Relaxed structures from a DFT study of OSiO adsorbed on Al-terminated RuAl(100)

They can include metastable forms and reference structures, such as a clean host or a free molecule. Learned potentials proposed many of the starting structures, and made any amorphous part.

A slab (Al48O2Ru36Si), relaxed in rev-vdW-DF2 with the first 48 atoms held:
87
Lattice="10.7907 0 0 -4.1503 9.9606 0 0 0 25" pbc="T T F"
Al 0 0 6
Al 4.15 0.83 6
Al 8.3 1.66 6
Al 1.66 2.49 6
Al 5.81 3.32 6
Al -0.83 4.15 6
Al 3.32 4.98 6
Al 7.471 5.81 6
Al 0.83 6.64 6
Al 4.98 7.471 6
Al -1.66 8.3 6
Al 2.49 9.131 6
Ru 2.075 0.415 7.496
Ru 6.225 1.245 7.496
Ru -0.415 2.075 7.496
Ru 3.735 2.905 7.496
Ru 7.886 3.735 7.496
Ru 1.245 4.565 7.496
Ru 5.395 5.395 7.496
Ru -1.245 6.225 7.496
Ru 2.905 7.056 7.496
Ru 7.055 7.886 7.496
Ru 0.415 8.716 7.496
Ru 4.565 9.546 7.496
Al 0 0 8.993
Al 4.15 0.83 8.993
Al 8.3 1.66 8.993
Al 1.66 2.49 8.993
Al 5.81 3.32 8.993
Al -0.83 4.15 8.993
Al 3.32 4.98 8.993
Al 7.471 5.81 8.993
Al 0.83 6.64 8.993
Al 4.98 7.471 8.993
Al -1.66 8.3 8.993
Al 2.49 9.131 8.993
Ru 2.075 0.415 10.489
Ru 6.225 1.245 10.489
Ru -0.415 2.075 10.489
Ru 3.735 2.905 10.489
Ru 7.886 3.735 10.489
Ru 1.245 4.565 10.489
Ru 5.395 5.395 10.489
Ru -1.245 6.225 10.489
Ru 2.905 7.056 10.489
Ru 7.055 7.886 10.489
Ru 0.415 8.716 10.489
Ru 4.565 9.546 10.489
Al 4.15 0.84 11.977
Al 8.307 1.627 11.967
Al 1.668 2.492 11.986
Al 5.804 3.312 11.976
Al -0.795 4.159 11.976
Al 3.295 4.969 11.966
Al 7.476 5.823 11.978
Al 0.816 6.634 11.977
Al 4.984 7.494 11.963
Al -1.671 8.291 11.982
Al 2.487 9.145 11.973
Al -4.147 9.955 11.987
Ru 7.938 3.704 13.428
Ru 5.383 5.404 13.449
Ru 2.079 0.408 13.538
Ru 6.225 1.288 13.55
Ru -0.426 2.098 13.541
Ru 2.897 7.066 13.518
Ru 0.409 8.721 13.52
Ru 4.562 9.546 13.536
Ru 3.764 2.918 13.575
Ru 1.236 4.565 13.554
Ru -1.286 6.193 13.561
Ru 7.053 7.854 13.583
Al 10.783 0.012 14.794
Al 4.162 0.834 14.809
Al 1.661 2.489 14.795
Al 3.326 4.999 14.784
Al 0.81 6.646 14.783
Al 4.968 7.452 14.792
Al -1.656 8.275 14.807
Al 2.483 9.155 14.79
Al 8.291 1.626 14.871
Al 5.876 3.433 14.893
Al 7.396 5.696 14.914
Al -0.773 4.198 14.999
O 6.831 4.413 16.333
O -1.276 4.223 16.734
Si 8.124 3.359 16.767

A slab (Al48O2Ru36Si), relaxed in rev-vdW-DF2 with the first 48 atoms held:
87
Lattice="10.7907 0 0 -4.1503 9.9606 0 0 0 25" pbc="T T F"
Al 0 0 6
Al 4.15 0.83 6
Al 8.3 1.66 6
Al 1.66 2.49 6
Al 5.81 3.32 6
Al -0.83 4.15 6
Al 3.32 4.98 6
Al 7.471 5.81 6
Al 0.83 6.64 6
Al 4.98 7.471 6
Al -1.66 8.3 6
Al 2.49 9.131 6
Ru 2.075 0.415 7.496
Ru 6.225 1.245 7.496
Ru -0.415 2.075 7.496
Ru 3.735 2.905 7.496
Ru 7.886 3.735 7.496
Ru 1.245 4.565 7.496
Ru 5.395 5.395 7.496
Ru -1.245 6.225 7.496
Ru 2.905 7.056 7.496
Ru 7.055 7.886 7.496
Ru 0.415 8.716 7.496
Ru 4.565 9.546 7.496
Al 0 0 8.993
Al 4.15 0.83 8.993
Al 8.3 1.66 8.993
Al 1.66 2.49 8.993
Al 5.81 3.32 8.993
Al -0.83 4.15 8.993
Al 3.32 4.98 8.993
Al 7.471 5.81 8.993
Al 0.83 6.64 8.993
Al 4.98 7.471 8.993
Al -1.66 8.3 8.993
Al 2.49 9.131 8.993
Ru 2.075 0.415 10.489
Ru 6.225 1.245 10.489
Ru -0.415 2.075 10.489
Ru 3.735 2.905 10.489
Ru 7.886 3.735 10.489
Ru 1.245 4.565 10.489
Ru 5.395 5.395 10.489
Ru -1.245 6.225 10.489
Ru 2.905 7.056 10.489
Ru 7.055 7.886 10.489
Ru 0.415 8.716 10.489
Ru 4.565 9.546 10.489
Al 0.001 0.003 11.975
Al 4.158 0.833 11.973
Al 8.297 1.656 11.986
Al 1.657 2.488 11.975
Al 5.813 3.322 11.975
Al -0.828 4.154 11.986
Al 3.313 4.977 11.973
Al 7.47 5.807 11.975
Al 0.828 6.637 11.971
Al 4.98 7.479 11.973
Al -1.66 8.292 11.973
Al 2.492 9.134 11.972
Ru 2.085 0.408 13.531
Ru 6.249 1.252 13.538
Ru -0.441 2.092 13.522
Ru 3.735 2.905 13.528
Ru 7.912 3.718 13.522
Ru 1.222 4.559 13.538
Ru 5.386 5.402 13.531
Ru -1.242 6.202 13.538
Ru 2.903 7.057 13.523
Ru 7.055 7.885 13.529
Ru 0.417 8.714 13.523
Ru 4.563 9.57 13.538
Al -0.004 0.025 14.783
Al 4.173 0.836 14.794
Al 1.636 2.484 14.783
Al 5.835 3.326 14.783
Al 3.297 4.974 14.793
Al 7.474 5.785 14.783
Al 0.827 6.635 14.796
Al 4.977 7.494 14.793
Al -1.657 8.277 14.794
Al 2.494 9.136 14.796
Al 8.302 1.663 15.039
Al -0.831 4.148 15.038
O 8.397 1.804 16.798
O -0.927 4.007 16.798
Si 9.131 2.905 17.796

A slab (Al48O2Ru36Si), relaxed in rev-vdW-DF2 with the first 48 atoms held:
87
Lattice="10.7907 0 0 -4.1503 9.9606 0 0 0 25" pbc="T T F"
Al 0 0 6
Al 4.15 0.83 6
Al 8.3 1.66 6
Al 1.66 2.49 6
Al 5.81 3.32 6
Al -0.83 4.15 6
Al 3.32 4.98 6
Al 7.471 5.81 6
Al 0.83 6.64 6
Al 4.98 7.471 6
Al -1.66 8.3 6
Al 2.49 9.131 6
Ru 2.075 0.415 7.496
Ru 6.225 1.245 7.496
Ru -0.415 2.075 7.496
Ru 3.735 2.905 7.496
Ru 7.886 3.735 7.496
Ru 1.245 4.565 7.496
Ru 5.395 5.395 7.496
Ru -1.245 6.225 7.496
Ru 2.905 7.056 7.496
Ru 7.055 7.886 7.496
Ru 0.415 8.716 7.496
Ru 4.565 9.546 7.496
Al 0 0 8.993
Al 4.15 0.83 8.993
Al 8.3 1.66 8.993
Al 1.66 2.49 8.993
Al 5.81 3.32 8.993
Al -0.83 4.15 8.993
Al 3.32 4.98 8.993
Al 7.471 5.81 8.993
Al 0.83 6.64 8.993
Al 4.98 7.471 8.993
Al -1.66 8.3 8.993
Al 2.49 9.131 8.993
Ru 2.075 0.415 10.489
Ru 6.225 1.245 10.489
Ru -0.415 2.075 10.489
Ru 3.735 2.905 10.489
Ru 7.886 3.735 10.489
Ru 1.245 4.565 10.489
Ru 5.395 5.395 10.489
Ru -1.245 6.225 10.489
Ru 2.905 7.056 10.489
Ru 7.055 7.886 10.489
Ru 0.415 8.716 10.489
Ru 4.565 9.546 10.489
Al -0.857 4.137 11.947
Al 0.857 6.654 11.947
Al 4.161 0.831 11.966
Al 8.295 1.647 11.972
Al 1.669 2.484 11.957
Al 5.803 3.341 12.008
Al 3.34 4.984 11.976
Al 7.451 5.807 11.976
Al 4.987 7.45 12.008
Al -1.669 8.307 11.957
Al 2.496 9.143 11.972
Al 6.63 9.96 11.966
Ru 2.075 0.415 13.504
Ru -0.412 2.077 13.519
Ru 3.754 2.903 13.522
Ru 7.861 3.723 13.517
Ru 1.199 4.555 13.467
Ru -1.199 6.236 13.468
Ru 2.93 7.068 13.518
Ru 7.037 7.888 13.522
Ru 0.412 8.714 13.519
Ru 6.223 1.256 13.563
Ru 4.567 9.535 13.563
Ru 5.396 5.395 13.836
Al 0.018 0.008 14.789
Al 4.133 0.822 14.789
Al 8.319 1.662 14.793
Al 1.675 2.491 14.769
Al -0.864 4.144 14.77
Al 3.151 4.946 14.75
Al 7.64 5.844 14.751
Al 0.864 6.646 14.77
Al -1.675 8.3 14.769
Al 2.472 9.129 14.793
Al 5.838 3.163 15.06
Al 4.954 7.628 15.06
Si 5.396 5.396 16.139
O 5.687 3.946 16.779
O 5.105 6.845 16.779

A slab (Al48O2Ru36Si), relaxed in rev-vdW-DF2 with the first 48 atoms held:
87
Lattice="10.7907 0 0 -4.1503 9.9606 0 0 0 25" pbc="T T F"
Al 0 0 6
Al 4.15 0.83 6
Al 8.3 1.66 6
Al 1.66 2.49 6
Al 5.81 3.32 6
Al -0.83 4.15 6
Al 3.32 4.98 6
Al 7.471 5.81 6
Al 0.83 6.64 6
Al 4.98 7.471 6
Al -1.66 8.3 6
Al 2.49 9.131 6
Ru 2.075 0.415 7.496
Ru 6.225 1.245 7.496
Ru -0.415 2.075 7.496
Ru 3.735 2.905 7.496
Ru 7.886 3.735 7.496
Ru 1.245 4.565 7.496
Ru 5.395 5.395 7.496
Ru -1.245 6.225 7.496
Ru 2.905 7.056 7.496
Ru 7.055 7.886 7.496
Ru 0.415 8.716 7.496
Ru 4.565 9.546 7.496
Al 0 0 8.993
Al 4.15 0.83 8.993
Al 8.3 1.66 8.993
Al 1.66 2.49 8.993
Al 5.81 3.32 8.993
Al -0.83 4.15 8.993
Al 3.32 4.98 8.993
Al 7.471 5.81 8.993
Al 0.83 6.64 8.993
Al 4.98 7.471 8.993
Al -1.66 8.3 8.993
Al 2.49 9.131 8.993
Ru 2.075 0.415 10.489
Ru 6.225 1.245 10.489
Ru -0.415 2.075 10.489
Ru 3.735 2.905 10.489
Ru 7.886 3.735 10.489
Ru 1.245 4.565 10.489
Ru 5.395 5.395 10.489
Ru -1.245 6.225 10.489
Ru 2.905 7.056 10.489
Ru 7.055 7.886 10.489
Ru 0.415 8.716 10.489
Ru 4.565 9.546 10.489
Al 0.041 -0.001 11.977
Al 4.152 0.821 11.982
Al 8.284 1.697 11.967
Al 1.655 2.48 11.972
Al 5.811 3.324 11.988
Al -0.835 4.138 11.972
Al 3.337 4.961 11.962
Al 7.459 5.815 11.982
Al 0.805 6.648 11.961
Al 4.994 7.462 11.979
Al -1.657 8.303 11.99
Al 2.479 9.141 11.978
Ru 2.899 7.046 13.443
Ru 4.602 9.598 13.423
Ru -0.425 2.04 13.537
Ru 3.735 2.901 13.528
Ru 7.879 3.742 13.54
Ru 1.242 4.561 13.508
Ru -1.25 6.216 13.529
Ru 2.076 0.41 13.554
Ru 6.235 1.208 13.559
Ru 5.382 5.427 13.585
Ru 7.012 7.896 13.565
Ru 0.447 8.714 13.58
Al 4.153 0.831 14.816
Al 1.649 2.489 14.789
Al 5.808 3.311 14.795
Al -0.828 4.122 14.79
Al 3.301 4.996 14.785
Al 7.466 5.831 14.815
Al 0.849 6.628 14.783
Al -1.663 8.286 14.788
Al 8.273 1.691 14.872
Al 4.868 7.551 14.912
Al 2.598 9.05 14.893
Al -4.076 9.936 14.994
O 3.86 8.513 16.337
O 6.257 9.724 16.728
Si 8.792 0.023 16.773
